Relaxed point defects in Zr5Ti7O24 (Pc)

Each is one defect in a periodic cell, named by the atoms that it adds and removes. Nearby atoms may have rearranged, and its site needn't be the most stable one. Unless it was free, the lattice is the bulk crystal's, which may come from another functional.

One interstitial F atom (FO96Ti28Zr20, charge +3), loosely relaxed in r2SCAN:
145
Lattice="-10.7032 0 0.0163 -5.3497 0 -10.0206 0 -14.3918 0" pbc="T T T"
Zr -15.938 -13.279 -9.905
O -12.414 -7.329 -9.838
O -7.068 -7.338 -9.816
O -15.122 -7.011 -9.804
O -9.748 -7.009 -9.816
O -9.511 -11.759 -9.384
O -14.852 -11.708 -9.359
O -12.276 -2.462 -9.371
O -6.908 -2.43 -9.395
O -11.394 -9.497 -9.251
O -6.056 -9.523 -9.251
O -14.106 -4.814 -9.23
O -8.745 -4.824 -9.23
O -6.862 -12.074 -9.11
O -12.157 -11.989 -9.008
O -14.879 -2.294 -8.983
O -9.519 -2.334 -8.97
O -13.962 -9.462 -8.742
O -8.624 -9.497 -8.729
O -11.331 -4.802 -8.673
O -5.97 -4.737 -8.733
O -14.029 -14.313 -8.576
O -8.633 -14.389 -8.528
O -11.297 -14.315 -8.349
O -5.952 -14.335 -8.32
Ti -12.698 -8.245 -8.156
Ti -4.736 -5.989 -8.158
Ti -7.344 -8.303 -8.138
Ti -10.021 -6.04 -8.119
Zr -7.691 -3.595 -7.858
Zr -10.301 -10.656 -7.816
Zr -4.881 -10.562 -7.817
Zr -13.051 -3.636 -7.827
Ti -7.531 -13.118 -7.689
Ti -12.866 -13.129 -7.626
Ti -10.196 -1.184 -7.537
Ti -4.829 -1.21 -7.548
O -11.061 -7.327 -7.305
O -5.709 -7.336 -7.304
O -13.736 -6.954 -7.336
O -8.383 -6.994 -7.316
O -13.93 -11.806 -6.891
O -8.585 -11.843 -6.9
O -12.071 -9.481 -6.755
O -11.431 -2.359 -6.808
O -6.059 -2.375 -6.812
O -5.926 -12.004 -6.669
O -6.729 -9.526 -6.722
O -9.477 -4.875 -6.69
O -4.14 -4.839 -6.709
O -11.32 -11.949 -6.509
O -14.128 -2.355 -6.531
O -8.82 -2.401 -6.514
O -9.494 -9.551 -6.215
O -4.099 -9.48 -6.237
O -12.249 -4.741 -6.224
O -6.885 -4.736 -6.246
O -7.097 -14.057 -5.984
O -12.464 -14.03 -5.994
O -9.81 -0.107 -5.941
O -4.44 -0.115 -5.94
Ti -10.752 -8.317 -5.637
Ti -5.417 -8.322 -5.628
Ti -13.453 -6.026 -5.64
Ti -8.083 -6.004 -5.641
Zr -13.101 -10.647 -5.368
Ti -5.585 -13.164 -5.322
Zr -7.851 -10.71 -5.303
Zr -5.213 -3.651 -5.294
Zr -10.547 -3.637 -5.313
Ti -10.81 -13.131 -5.105
Zr -13.337 -1.172 -5.109
Zr -8.062 -1.187 -5.052
O -12.424 -7.351 -4.815
O -7.07 -7.354 -4.807
O -9.722 -7.033 -4.803
O -4.386 -7.029 -4.808
F -4.254 -11.629 -4.603
O -9.578 -11.921 -4.386
O -12.168 -2.576 -4.325
O -6.811 -2.533 -4.274
O -6.034 -9.561 -4.227
O -11.369 -9.524 -4.237
O -8.704 -4.858 -4.202
O -3.366 -4.869 -4.209
O -6.774 -12.15 -4.066
O -12.203 -12.03 -4.023
O -9.495 -2.372 -3.959
O -4.065 -2.386 -3.956
O -8.606 -9.609 -3.719
O -3.237 -9.599 -3.729
O -11.293 -4.846 -3.737
O -5.95 -4.836 -3.732
O -11.35 -14.368 -3.5
O -4.605 -13.553 -3.454
O -3.367 -14.278 -3.414
O -8.474 -0.079 -3.35
O -5.732 -0.078 -3.38
Ti -2.02 -8.346 -3.156
Ti -7.358 -8.325 -3.144
Ti -10.041 -6.056 -3.146
Ti -4.686 -6.033 -3.137
Zr -10.287 -10.689 -2.829
Zr -4.968 -10.662 -2.752
Zr -7.661 -3.701 -2.766
Zr -2.237 -3.724 -2.822
Ti -10.177 -1.203 -2.588
Ti -7.476 -13.146 -2.48
Ti -1.886 -13.049 -2.448
Ti -4.68 -1.535 -2.393
O -11.065 -7.368 -2.305
O -5.719 -7.373 -2.322
O -8.391 -7.042 -2.299
O -3.028 -7.029 -2.299
O -3.221 -11.89 -1.903
O -11.285 -2.492 -1.876
O -8.608 -11.897 -1.839
O -5.952 -2.593 -1.792
O -6.722 -9.553 -1.739
O -1.388 -9.549 -1.735
O -9.453 -4.866 -1.71
O -4.106 -4.873 -1.689
O -11.252 -12.083 -1.552
O -5.981 -12.067 -1.583
O -8.676 -2.407 -1.461
O -3.263 -2.422 -1.474
O -9.507 -9.561 -1.234
O -4.166 -9.557 -1.233
O -6.868 -4.838 -1.186
O -1.484 -4.809 -1.207
O -9.728 -0.277 -1.009
O -4.354 -0.328 -0.959
O -7.098 -14.262 -0.917
O -1.713 -14.274 -0.921
Ti -10.767 -8.336 -0.643
Ti -5.426 -8.298 -0.633
Ti -8.153 -6.036 -0.627
Ti -2.747 -6.042 -0.645
Zr -7.834 -10.654 -0.255
Zr -2.507 -10.651 -0.266
Zr -10.52 -3.615 -0.304
Zr -5.181 -3.736 -0.191
Ti -8.118 -1.212 -0.07
Zr -5.327 -13.256 0.001
Ti -2.741 -1.147 -0.028

One interstitial F atom (FO96Ti28Zr20, atomic moments summing to 0.9 μB), loosely relaxed in r2SCAN:
145
Lattice="-10.7032 0 0.0163 -5.3497 0 -10.0206 0 -14.3918 0" pbc="T T T"
Zr -16.003 -13.286 -9.96
O -12.398 -7.32 -9.815
O -7.047 -7.338 -9.811
O -15.092 -7.026 -9.821
O -9.744 -7.034 -9.82
O -9.459 -11.812 -9.35
O -14.86 -11.712 -9.402
O -6.886 -2.458 -9.371
O -12.234 -2.403 -9.435
O -11.361 -9.504 -9.225
O -6.022 -9.531 -9.23
O -8.71 -4.856 -9.215
O -14.076 -4.803 -9.17
O -14.023 -13.788 -8.96
O -14.823 -2.232 -8.952
O -12.093 -11.952 -8.912
O -6.771 -12.028 -8.943
O -9.499 -2.342 -8.944
O -8.6 -9.555 -8.76
O -13.947 -9.527 -8.737
O -5.942 -4.751 -8.719
O -11.291 -4.718 -8.727
O -8.536 -0.063 -8.434
O -11.22 -14.272 -8.292
O -5.842 -14.349 -8.273
Ti -12.704 -8.321 -8.151
Ti -7.373 -8.332 -8.159
Ti -10.086 -6.017 -8.166
Ti -4.726 -6.043 -8.142
Zr -12.998 -3.52 -7.877
Zr -10.307 -10.703 -7.81
Zr -4.964 -10.674 -7.773
Zr -7.709 -3.641 -7.832
Ti -12.759 -13.159 -7.489
Ti -7.463 -13.153 -7.548
Ti -10.11 -1.177 -7.506
Ti -4.861 -1.283 -7.445
F -13.433 -0.8 -7.446
O -5.717 -7.383 -7.315
O -11.065 -7.334 -7.298
O -13.736 -7.016 -7.335
O -8.4 -7.016 -7.329
O -13.975 -11.895 -6.899
O -8.626 -11.886 -6.878
O -11.402 -2.357 -6.812
O -6.105 -2.418 -6.798
O -12.123 -9.509 -6.702
O -6.769 -9.532 -6.719
O -9.511 -4.885 -6.696
O -4.272 -5.064 -6.595
O -11.354 -11.958 -6.454
O -5.991 -11.981 -6.471
O -8.796 -2.401 -6.491
O -3.58 -2.669 -6.375
O -12.286 -4.738 -6.275
O -9.521 -9.577 -6.223
O -4.161 -9.589 -6.21
O -6.928 -4.771 -6.242
O -7.09 -14.054 -5.915
O -4.501 -0.195 -5.859
O -9.787 -0.126 -5.893
O -12.436 -13.917 -5.732
Ti -8.119 -6.05 -5.653
Ti -13.456 -6.03 -5.662
Ti -10.782 -8.347 -5.632
Ti -5.429 -8.348 -5.63
Zr -13.158 -10.782 -5.307
Zr -7.836 -10.747 -5.309
Zr -10.555 -3.652 -5.298
Zr -5.184 -3.697 -5.265
Zr -13.396 -1.208 -5.126
Ti -10.768 -13.168 -5.009
Ti -5.441 -13.172 -5.041
Zr -7.999 -1.184 -5.017
O -12.431 -7.361 -4.806
O -7.079 -7.369 -4.818
O -9.743 -7.054 -4.792
O -4.37 -7.109 -4.773
O -4.19 -11.951 -4.397
O -9.543 -11.908 -4.373
O -12.157 -2.555 -4.317
O -6.806 -2.614 -4.319
O -6.024 -9.551 -4.205
O -11.362 -9.532 -4.197
O -8.708 -4.888 -4.193
O -3.341 -4.9 -4.192
O -6.797 -12.049 -3.964
O -9.47 -2.411 -3.958
O -12.118 -11.993 -3.886
O -4.083 -2.421 -3.901
O -8.605 -9.617 -3.716
O -3.238 -9.649 -3.728
O -5.939 -4.896 -3.701
O -11.298 -4.847 -3.739
O -11.147 -14.282 -3.404
O -5.808 -14.318 -3.439
O -8.493 -0.116 -3.32
O -3.095 -0.148 -3.338
Ti -2.016 -8.37 -3.167
Ti -7.384 -8.356 -3.139
Ti -4.658 -6.087 -3.134
Ti -10.047 -6.05 -3.129
Zr -10.346 -10.794 -2.792
Zr -4.961 -10.776 -2.827
Zr -7.617 -3.723 -2.78
Zr -2.297 -3.658 -2.792
Ti -10.157 -1.245 -2.599
Ti -4.737 -1.213 -2.561
Ti -7.428 -13.199 -2.532
Ti -2.064 -13.224 -2.509
O -11.058 -7.378 -2.3
O -5.704 -7.393 -2.312
O -3.02 -7.065 -2.279
O -8.371 -7.023 -2.281
O -11.297 -2.513 -1.855
O -5.92 -2.497 -1.892
O -8.638 -11.988 -1.829
O -3.299 -12 -1.841
O -6.783 -9.515 -1.692
O -1.422 -9.532 -1.706
O -9.46 -4.866 -1.676
O -4.094 -4.894 -1.692
O -6.052 -12.003 -1.483
O -8.651 -2.416 -1.474
O -11.39 -12.033 -1.445
O -3.329 -2.44 -1.407
O -9.529 -9.613 -1.231
O -4.18 -9.633 -1.246
O -6.853 -4.797 -1.175
O -1.497 -4.8 -1.203
O -7.037 -14.304 -0.958
O -9.762 -0.35 -0.993
O -1.729 -14.285 -0.87
O -4.352 -0.304 -0.923
Ti -5.392 -8.36 -0.654
Ti -10.754 -8.365 -0.635
Ti -2.742 -6.051 -0.631
Ti -8.116 -6.043 -0.599
Zr -2.459 -10.764 -0.296
Zr -7.813 -10.717 -0.284
Zr -10.526 -3.627 -0.276
Zr -5.143 -3.607 -0.334
Ti -8.117 -1.185 -0.16
Zr -5.325 -13.229 0.007
Ti -2.75 -1.207 -0.02

One interstitial F atom (FO96Ti28Zr20, charge +2, atomic moments summing to 0.9 μB), loosely relaxed in r2SCAN:
145
Lattice="-10.7032 0 0.0163 -5.3497 0 -10.0206 0 -14.3918 0" pbc="T T T"
O -12.422 -7.332 -9.829
O -7.065 -7.322 -9.831
O -15.108 -7.032 -9.807
O -9.753 -7.014 -9.828
O -9.501 -11.769 -9.353
F -15.038 -11.559 -9.443
O -12.248 -2.481 -9.393
O -6.913 -2.442 -9.38
O -11.373 -9.483 -9.232
O -6.03 -9.493 -9.209
O -14.082 -4.833 -9.225
O -8.73 -4.826 -9.24
O -6.815 -12.027 -8.998
O -12.157 -11.923 -8.975
O -14.86 -2.313 -9.018
O -9.523 -2.313 -8.975
O -14.135 -13.486 -8.796
O -8.612 -9.515 -8.751
O -13.952 -9.545 -8.742
O -11.304 -4.758 -8.74
O -5.962 -4.759 -8.742
O -8.512 -0.043 -8.477
O -5.788 -14.303 -8.352
O -13.63 -0.269 -8.373
O -11.175 -14.213 -8.282
Ti -12.729 -8.31 -8.155
Ti -7.37 -8.288 -8.178
Ti -10.081 -6.014 -8.167
Ti -4.718 -6.011 -8.167
Zr -10.279 -10.643 -7.813
Zr -13.02 -3.64 -7.832
Zr -7.711 -3.628 -7.831
Zr -5.016 -10.569 -7.671
Ti -7.465 -13.144 -7.584
Ti -4.861 -1.317 -7.513
Ti -10.115 -1.17 -7.502
Ti -12.668 -12.967 -7.436
O -11.069 -7.33 -7.305
O -5.728 -7.325 -7.307
O -13.748 -6.991 -7.32
O -8.408 -6.991 -7.338
O -8.623 -11.876 -6.888
O -13.976 -11.774 -6.879
O -6.047 -2.454 -6.819
O -11.369 -2.366 -6.843
O -12.12 -9.487 -6.711
O -6.752 -9.504 -6.731
O -4.125 -4.858 -6.721
O -9.479 -4.841 -6.726
O -11.339 -11.926 -6.459
O -6.008 -11.948 -6.471
O -14.124 -2.37 -6.536
O -8.746 -2.338 -6.516
O -12.233 -4.757 -6.25
O -6.895 -4.782 -6.251
O -9.508 -9.556 -6.213
O -4.169 -9.49 -6.189
O -7.05 -14.073 -5.967
O -4.427 -0.112 -5.981
O -12.407 -14.016 -5.874
O -9.767 -0.087 -5.886
Ti -13.448 -6.03 -5.651
Ti -8.136 -6.019 -5.679
Ti -10.787 -8.33 -5.646
Ti -5.479 -8.268 -5.615
Zr -7.833 -10.764 -5.317
Zr -13.187 -10.685 -5.271
Zr -5.181 -3.707 -5.26
Zr -10.553 -3.633 -5.297
Ti -5.435 -13.192 -5.063
Ti -10.775 -13.184 -5.003
Zr -13.394 -1.138 -5.031
Zr -8.002 -1.133 -4.986
O -12.439 -7.351 -4.799
O -7.101 -7.346 -4.821
O -9.753 -7.042 -4.806
O -4.388 -7.023 -4.812
O -9.57 -11.921 -4.358
O -4.232 -11.924 -4.403
O -12.193 -2.567 -4.342
O -6.827 -2.616 -4.347
O -11.402 -9.534 -4.209
O -6.053 -9.532 -4.227
O -8.75 -4.857 -4.232
O -3.379 -4.85 -4.233
O -6.839 -12.054 -3.956
O -12.187 -12.025 -3.954
O -9.514 -2.35 -3.983
O -4.139 -2.385 -3.955
O -8.623 -9.628 -3.716
O -3.279 -9.605 -3.704
O -5.959 -4.883 -3.734
O -11.321 -4.836 -3.738
O -5.872 -14.347 -3.49
O -11.207 -14.297 -3.428
O -8.534 -0.091 -3.276
O -3.186 -0.088 -3.333
Ti -7.411 -8.344 -3.168
Ti -2.027 -8.347 -3.139
Ti -10.08 -6.051 -3.142
Ti -4.675 -6.077 -3.127
Zr -5.002 -10.759 -2.838
Zr -10.357 -10.745 -2.821
Zr -7.62 -3.762 -2.838
Zr -2.309 -3.661 -2.804
Ti -10.182 -1.227 -2.583
Ti -4.803 -1.213 -2.562
Ti -7.467 -13.175 -2.491
Ti -2.135 -13.166 -2.539
O -11.083 -7.374 -2.301
O -5.725 -7.376 -2.33
O -8.394 -7.029 -2.309
O -3.048 -7.035 -2.3
O -11.325 -2.495 -1.87
O -5.989 -2.464 -1.859
O -3.351 -11.971 -1.836
O -8.702 -12.001 -1.731
O -6.781 -9.505 -1.716
O -1.437 -9.513 -1.698
O -9.483 -4.901 -1.695
O -4.111 -4.871 -1.714
O -11.445 -11.995 -1.509
O -6.087 -11.996 -1.498
O -8.7 -2.499 -1.541
O -3.362 -2.424 -1.451
O -9.535 -9.594 -1.246
O -4.205 -9.609 -1.245
O -6.855 -4.81 -1.211
O -1.518 -4.796 -1.223
O -4.382 -0.289 -0.951
O -7.095 -14.286 -0.893
O -1.739 -14.27 -0.915
O -9.735 -0.377 -0.917
Ti -5.402 -8.332 -0.652
Ti -10.769 -8.35 -0.629
Ti -8.12 -6.042 -0.632
Ti -2.764 -6.028 -0.636
Zr -2.511 -10.732 -0.294
Zr -7.796 -10.637 -0.345
Zr -10.551 -3.65 -0.313
Zr -5.161 -3.619 -0.32
Ti -8.064 -1.374 -0.252
Zr -0.062 -13.29 -0.09
Zr -5.334 -13.22 -0.001
Ti -2.787 -1.221 -0.04

One interstitial Ag atom (AgO96Ti28Zr20, charge +1), loosely relaxed in r2SCAN:
145
Lattice="-10.7032 0 0.0163 -5.3497 0 -10.0206 0 -14.3918 0" pbc="T T T"
Zr -15.978 -13.253 -9.956
Zr -10.645 -13.22 -10.008
O -12.428 -7.336 -9.824
O -7.084 -7.327 -9.809
O -15.125 -7.052 -9.811
O -9.769 -7.006 -9.798
O -12.364 -2.646 -9.557
O -9.47 -11.757 -9.351
O -6.901 -2.468 -9.408
O -14.851 -11.731 -9.327
O -14.141 -4.87 -9.273
O -11.375 -9.48 -9.195
O -6.059 -9.503 -9.216
O -8.737 -4.806 -9.228
O -12.133 -11.917 -8.957
O -14.873 -2.288 -9.02
O -9.543 -2.261 -8.995
O -6.757 -11.984 -8.947
O -13.977 -9.491 -8.726
O -8.631 -9.515 -8.735
O -11.316 -4.771 -8.7
O -5.962 -4.772 -8.736
O -13.946 -14.239 -8.565
O -8.443 -0.006 -8.511
O -5.829 -14.3 -8.291
O -10.971 -14.022 -8.171
Ti -4.75 -6.063 -8.179
Ti -12.707 -8.304 -8.144
Ti -7.39 -8.316 -8.148
Ti -10.041 -5.993 -8.129
Zr -13.109 -3.853 -7.851
Ag -12.33 -1.298 -7.881
Zr -10.308 -10.7 -7.789
Zr -4.975 -10.661 -7.784
Zr -7.61 -3.631 -7.809
Ti -7.413 -13.132 -7.564
Ti -12.83 -13.013 -7.573
Ti -4.747 -1.205 -7.499
Ti -9.766 -1.103 -7.409
O -5.728 -7.351 -7.302
O -11.058 -7.31 -7.292
O -13.746 -6.969 -7.332
O -8.397 -6.979 -7.308
O -8.623 -11.881 -6.884
O -13.996 -11.814 -6.855
O -5.843 -2.498 -6.861
O -4.094 -4.85 -6.762
O -12.143 -9.465 -6.69
O -6.79 -9.504 -6.705
O -9.4 -4.775 -6.713
O -10.932 -2.382 -6.655
O -8.349 -2.105 -6.626
O -13.963 -2.347 -6.519
O -11.399 -11.881 -6.406
O -5.99 -11.94 -6.447
O -9.527 -9.57 -6.209
O -4.177 -9.545 -6.203
O -12.218 -4.794 -6.227
O -6.834 -4.799 -6.229
O -7.013 -14.041 -5.954
O -12.438 -14.011 -5.944
O -4.39 -0.122 -5.891
O -9.663 -0.031 -5.797
Ti -5.455 -8.353 -5.63
Ti -10.787 -8.345 -5.639
Ti -13.456 -6.063 -5.628
Ti -8.084 -6.03 -5.643
Zr -7.84 -10.78 -5.308
Zr -13.171 -10.732 -5.273
Zr -5.147 -3.703 -5.258
Zr -10.537 -3.74 -5.197
Ti -10.809 -13.151 -5.054
Ti -5.415 -13.173 -5.058
Zr -7.878 -1.051 -4.85
Zr -2.628 -1.096 -4.913
O -12.443 -7.363 -4.793
O -7.094 -7.366 -4.8
O -9.758 -7.03 -4.814
O -4.395 -7.046 -4.821
O -9.578 -11.926 -4.366
O -4.211 -11.928 -4.369
O -6.805 -2.658 -4.352
O -12.191 -2.631 -4.318
O -6.046 -9.554 -4.203
O -11.398 -9.537 -4.198
O -8.756 -4.866 -4.21
O -3.4 -4.866 -4.24
O -4.117 -2.374 -3.956
O -9.462 -2.337 -4.037
O -6.817 -12.066 -3.943
O -12.158 -12.024 -3.895
O -8.624 -9.639 -3.713
O -3.278 -9.616 -3.708
O -11.361 -4.916 -3.676
O -5.965 -4.903 -3.725
O -5.98 -0.053 -3.542
O -11.33 -0.011 -3.532
O -3.255 -0.044 -3.272
O -8.6 -0.041 -3.217
Ti -7.393 -8.395 -3.145
Ti -2.043 -8.366 -3.136
Ti -10.067 -6.104 -3.123
Ti -4.699 -6.098 -3.133
Zr -10.369 -10.79 -2.81
Zr -4.989 -10.771 -2.809
Zr -7.618 -3.754 -2.793
Zr -2.323 -3.713 -2.783
Ti -10.206 -1.244 -2.641
Ti -4.817 -1.232 -2.561
Ti -7.456 -13.16 -2.462
Ti -2.098 -13.182 -2.462
O -11.093 -7.4 -2.295
O -5.727 -7.395 -2.31
O -8.411 -7.064 -2.308
O -3.048 -7.042 -2.292
O -11.318 -2.527 -1.89
O -5.947 -2.533 -1.893
O -8.686 -11.968 -1.791
O -3.329 -11.969 -1.808
O -6.796 -9.522 -1.683
O -1.458 -9.537 -1.698
O -9.469 -4.898 -1.712
O -4.114 -4.883 -1.714
O -8.711 -2.435 -1.567
O -11.401 -12.041 -1.459
O -6.065 -12.02 -1.495
O -3.344 -2.427 -1.47
O -9.57 -9.608 -1.232
O -4.202 -9.608 -1.229
O -6.854 -4.857 -1.208
O -1.519 -4.81 -1.188
O -9.803 -0.358 -0.976
O -7.09 -14.288 -0.869
O -1.74 -14.274 -0.894
O -4.407 -0.32 -0.944
Ti -8.127 -6.085 -0.666
Ti -10.797 -8.371 -0.63
Ti -5.413 -8.349 -0.629
Ti -2.783 -6.036 -0.618
Zr -7.877 -10.684 -0.269
Zr -2.495 -10.729 -0.264
Zr -10.549 -3.642 -0.311
Zr -5.162 -3.626 -0.293
Ti -8.216 -1.25 -0.202
Ti -2.761 -1.238 -0.073

One interstitial Ag atom (AgO96Ti28Zr20, charge +3), loosely relaxed in r2SCAN:
145
Lattice="-10.7032 0 0.0163 -5.3497 0 -10.0206 0 -14.3918 0" pbc="T T T"
O -12.447 -7.37 -9.815
O -7.086 -7.334 -9.806
O -15.133 -7.051 -9.796
O -9.77 -7.027 -9.801
O -12.302 -2.603 -9.485
O -6.868 -2.466 -9.416
O -14.794 -11.841 -9.258
O -9.471 -11.819 -9.33
O -14.138 -4.871 -9.282
O -11.406 -9.505 -9.192
O -6.056 -9.502 -9.213
O -8.725 -4.836 -9.226
O -14.861 -2.267 -9.054
O -12.099 -11.953 -8.951
O -9.446 -2.313 -9.023
O -6.745 -11.96 -8.95
O -13.999 -9.526 -8.721
O -8.636 -9.53 -8.737
O -11.308 -4.816 -8.727
O -5.955 -4.774 -8.743
O -8.397 -0.019 -8.516
O -13.737 -0.01 -8.376
O -11.013 -14.294 -8.263
O -5.741 -14.263 -8.343
Ti -4.737 -6.055 -8.159
Ti -12.733 -8.331 -8.126
Ti -7.382 -8.325 -8.149
Ti -10.027 -6.039 -8.125
Zr -13.035 -3.909 -7.896
Zr -10.282 -10.682 -7.812
Zr -4.986 -10.667 -7.788
Zr -7.591 -3.673 -7.845
Ag -12.354 -1.18 -7.579
Ti -7.372 -13.088 -7.548
Ti -12.793 -12.871 -7.48
Ti -4.747 -1.177 -7.519
Ti -9.594 -1.124 -7.497
O -11.073 -7.341 -7.302
O -5.74 -7.344 -7.301
O -13.751 -6.963 -7.325
O -8.409 -6.997 -7.306
O -8.592 -11.885 -6.874
O -10.985 -2.406 -6.851
O -13.996 -11.766 -6.806
O -4.071 -4.8 -6.761
O -5.764 -2.497 -6.823
O -12.159 -9.492 -6.677
O -6.791 -9.52 -6.715
O -9.417 -4.783 -6.728
O -13.756 -2.248 -6.665
O -8.356 -2.188 -6.591
O -5.974 -11.978 -6.455
O -11.324 -11.947 -6.475
O -9.535 -9.576 -6.2
O -4.2 -9.535 -6.195
O -12.202 -4.806 -6.229
O -6.842 -4.818 -6.238
O -6.993 -14.098 -5.987
O -12.459 -13.922 -5.854
O -9.679 -0.065 -5.859
O -4.365 -0.136 -5.881
Ti -10.8 -8.349 -5.646
Ti -5.479 -8.344 -5.63
Ti -13.467 -6.053 -5.623
Ti -8.111 -6.039 -5.641
Zr -7.848 -10.762 -5.289
Zr -13.213 -10.665 -5.199
Zr -5.21 -3.771 -5.214
Zr -10.549 -3.726 -5.217
Ti -10.776 -13.185 -5.044
Ti -5.423 -13.203 -5.044
O -12.457 -7.356 -4.789
O -7.119 -7.375 -4.8
O -9.772 -7.035 -4.814
O -4.417 -7.034 -4.82
Zr -7.871 -1.069 -4.828
Zr -2.637 -1.022 -4.802
O -9.589 -11.921 -4.367
O -4.24 -11.924 -4.358
O -12.209 -2.622 -4.372
O -6.837 -2.694 -4.328
O -6.088 -9.57 -4.215
O -11.438 -9.533 -4.201
O -8.781 -4.857 -4.227
O -3.429 -4.861 -4.234
O -9.51 -2.306 -4.061
O -4.143 -2.343 -4.029
O -6.845 -12.091 -3.95
O -12.162 -12.003 -3.901
O -8.659 -9.635 -3.701
O -3.324 -9.583 -3.676
O -6.008 -4.953 -3.699
O -11.355 -4.893 -3.702
O -6.028 -0.094 -3.551
O -11.381 -0.036 -3.545
O -3.325 -14.387 -3.234
O -8.65 -0.022 -3.247
Ti -7.407 -8.4 -3.139
Ti -2.045 -8.34 -3.12
Ti -10.072 -6.101 -3.131
Ti -4.702 -6.127 -3.109
Zr -10.384 -10.763 -2.83
Zr -5.028 -10.761 -2.801
Zr -7.627 -3.816 -2.78
Zr -2.306 -3.737 -2.81
Ti -4.851 -1.256 -2.567
Ti -10.211 -1.231 -2.628
Ti -7.497 -13.166 -2.464
Ti -2.132 -13.132 -2.479
O -11.102 -7.391 -2.295
O -5.741 -7.423 -2.304
O -8.425 -7.066 -2.312
O -3.064 -7.037 -2.287
O -5.944 -2.565 -1.884
O -11.306 -2.528 -1.901
O -8.739 -11.996 -1.771
O -3.376 -11.967 -1.801
O -6.811 -9.555 -1.692
O -1.476 -9.511 -1.691
O -9.46 -4.896 -1.724
O -4.113 -4.881 -1.71
O -8.685 -2.444 -1.582
O -11.466 -11.978 -1.465
O -6.094 -12.044 -1.5
O -3.306 -2.409 -1.539
O -9.581 -9.627 -1.214
O -4.228 -9.627 -1.207
O -6.855 -4.882 -1.182
O -1.512 -4.815 -1.204
O -9.776 -0.354 -0.95
O -7.115 -14.292 -0.878
O -1.744 -14.255 -0.935
O -4.429 -0.363 -0.932
Ti -8.137 -6.115 -0.657
Ti -10.802 -8.368 -0.623
Ti -5.433 -8.359 -0.614
Ti -2.772 -6.039 -0.616
Zr -7.896 -10.698 -0.264
Zr -2.515 -10.725 -0.274
Zr -5.162 -3.656 -0.286
Zr -10.54 -3.644 -0.312
Ti -8.17 -1.331 -0.219
Ti -2.725 -1.26 -0.139
Zr -10.664 -13.211 -0.034
Zr -5.322 -13.242 -0.032
